Relaxed point defects in In3AsSe6 (P-1)

Each is one defect in a periodic cell, named by the atoms that it adds and removes. Nearby atoms may have rearranged, and its site needn't be the most stable one. Unless it was free, the lattice is the bulk crystal's, which may come from another functional.

N in place of one Se atom (As6In18NSe35, charge -1), loosely relaxed in r2SCAN+rVV10:
60
Lattice="12.1257 -0.289 0.0407 5.9252 11.011 0.1483 -4.7269 -4.3194 12.0358" pbc="T T T"
Se 15.072 9.776 1.346
Se 11.015 9.93 1.335
Se 7.006 9.964 1.351
In 11.779 1.011 1.53
In 7.718 1.11 1.497
In 3.696 1.255 1.501
Se 9.765 2.78 1.82
Se 5.733 2.903 1.818
Se 1.668 2.983 1.823
Se 13.424 6.391 1.773
Se 9.383 6.532 1.781
Se 5.359 6.606 1.776
As 13.522 8.696 2.983
As 9.481 8.85 3.022
As 5.44 8.909 2.995
In 11.389 5.96 3.397
In 3.308 6.102 3.353
In 7.369 6.051 3.407
Se 7.611 0.359 4.177
Se 3.557 0.467 4.174
Se -0.489 0.572 4.177
In 9.674 2.109 4.436
In 5.65 2.178 4.436
In 1.594 2.293 4.447
Se 14.996 7.98 4.737
Se 10.978 8.12 4.756
Se 6.922 8.214 4.76
Se 7.694 4.045 4.971
Se 11.733 3.97 4.979
Se 3.651 4.123 4.953
Se 5.63 2.271 7.298
Se 9.668 2.269 7.3
Se 1.592 2.447 7.317
Se 2.556 -1.649 7.418
Se -2.037 -1.675 7.53
Se 6.365 -1.842 7.577
In 11.719 4.122 7.834
In 7.648 4.177 7.836
In 3.675 4.254 7.838
Se 5.713 5.988 7.954
Se 13.823 5.828 8.089
Se 9.759 5.94 8.08
In 5.979 0.326 8.949
In 10.156 0.333 8.936
In 1.814 0.391 8.887
As -0.239 -1.953 9.142
As 7.987 -2.547 9.223
As 3.884 -2.424 9.223
N -0.121 -0.198 9.589
Se 11.629 3.366 10.443
Se 8.069 -0.214 10.497
Se 3.872 -0.106 10.501
Se 7.544 3.57 10.468
Se 3.609 3.692 10.475
In 9.637 5.177 10.732
In 1.539 5.359 10.724
In 5.616 5.47 10.657
Se 2.258 -3.53 10.902
Se -1.717 -3.262 10.917
Se 6.318 -3.67 10.987

N in place of one Se atom (As6In18NSe35, charge +1), loosely relaxed in r2SCAN+rVV10:
60
Lattice="12.1257 -0.289 0.0407 5.9252 11.011 0.1483 -4.7269 -4.3194 12.0358" pbc="T T T"
Se 15.122 9.725 1.236
Se 7.037 9.909 1.279
Se 11.066 9.851 1.302
In 3.756 1.196 1.439
In 11.842 0.998 1.456
In 7.791 1.134 1.517
Se 9.829 2.773 1.746
Se 5.757 2.905 1.732
Se 1.747 2.959 1.684
Se 13.462 6.391 1.776
Se 9.4 6.528 1.765
Se 5.395 6.591 1.77
As 13.522 8.689 2.993
As 9.511 8.827 3.01
As 5.506 8.895 2.973
In 11.41 5.947 3.36
In 7.394 6.055 3.406
In 3.35 6.174 3.365
Se 7.638 0.366 4.125
Se 3.625 0.473 4.125
Se -0.424 0.557 4.073
In 5.684 2.227 4.344
In 1.648 2.287 4.297
In 9.733 2.083 4.368
Se 11.075 8.13 4.717
Se 7.025 8.248 4.737
Se 15.018 8.039 4.757
Se 11.754 3.931 4.907
Se 7.745 4.035 4.948
Se 3.687 4.143 4.893
Se 1.646 2.365 7.134
Se 9.649 2.072 7.245
Se 5.648 2.414 7.283
Se 6.257 -1.739 7.598
Se -1.668 -1.459 7.604
In 11.752 3.929 7.701
In 3.534 4.247 7.707
Se 2.022 -1.5 7.804
In 7.835 4.016 7.81
Se 13.754 5.778 8.078
Se 5.731 6.006 8.068
Se 9.81 5.793 8.227
As -0.25 -2.749 9
In 5.942 0.451 8.96
In 10.227 0.377 9.176
In 1.632 0.77 9.198
As 7.819 -2.482 9.256
As 3.695 -2.251 9.359
N -0.176 1.439 10.221
Se 11.7 3.038 10.277
Se 3.508 3.462 10.336
Se 7.984 -0.226 10.538
Se 7.567 3.427 10.462
Se 3.829 -0.032 10.558
In 1.596 5.289 10.676
In 5.51 5.107 10.776
In 9.404 5.254 10.82
Se 6.302 -3.712 10.909
Se -1.856 -3.619 10.862
Se 2.175 -3.44 10.979

N in place of one Se atom (As6In18NSe35, atomic moments summing to 0.6 μB), loosely relaxed in r2SCAN+rVV10:
60
Lattice="12.1257 -0.289 0.0407 5.9252 11.011 0.1483 -4.7269 -4.3194 12.0358" pbc="T T T"
Se 15.112 9.731 1.34
Se 6.999 9.926 1.314
Se 11.079 9.851 1.344
In 3.69 1.143 1.447
In 11.77 0.958 1.498
In 7.752 1.075 1.512
Se 5.717 2.84 1.702
Se 1.701 2.915 1.715
Se 9.785 2.746 1.775
Se 13.452 6.403 1.792
Se 9.403 6.519 1.765
Se 5.372 6.603 1.758
As 13.556 8.699 3.05
As 9.494 8.814 3.038
As 5.474 8.902 3.016
In 11.403 5.942 3.378
In 7.374 6.042 3.369
In 3.341 6.15 3.359
Se -0.463 0.522 4.134
Se 7.592 0.359 4.163
Se 3.606 0.45 4.153
In 5.653 2.225 4.338
In 1.614 2.255 4.339
In 9.697 2.062 4.404
Se 7.026 8.214 4.741
Se 15.059 8.001 4.798
Se 10.998 8.088 4.768
Se 11.742 3.904 4.899
Se 7.71 4.033 4.916
Se 3.671 4.128 4.891
Se 9.66 2.1 7.249
Se 1.644 2.365 7.162
Se 5.669 2.462 7.293
Se 6.3 -1.708 7.576
Se -1.694 -1.473 7.604
In 11.765 3.972 7.727
In 3.55 4.238 7.733
Se 2.002 -1.564 7.76
In 7.873 4.092 7.784
Se 13.792 5.807 8.024
Se 9.837 5.877 7.983
Se 5.753 6.064 8.037
In 5.912 0.468 8.948
As -0.223 -2.728 8.974
In 10.217 0.391 9.182
In 1.537 0.698 9.2
As 7.818 -2.424 9.275
As 3.674 -2.268 9.343
N -0.218 1.457 10.203
Se 11.749 3.118 10.343
Se 3.584 3.498 10.357
Se 7.658 3.517 10.415
Se 7.957 -0.183 10.535
Se 3.804 -0.02 10.523
In 1.684 5.372 10.643
In 9.73 5.221 10.682
In 5.599 5.144 10.776
Se 6.295 -3.704 10.883
Se -1.869 -3.645 10.864
Se 2.248 -3.549 10.929
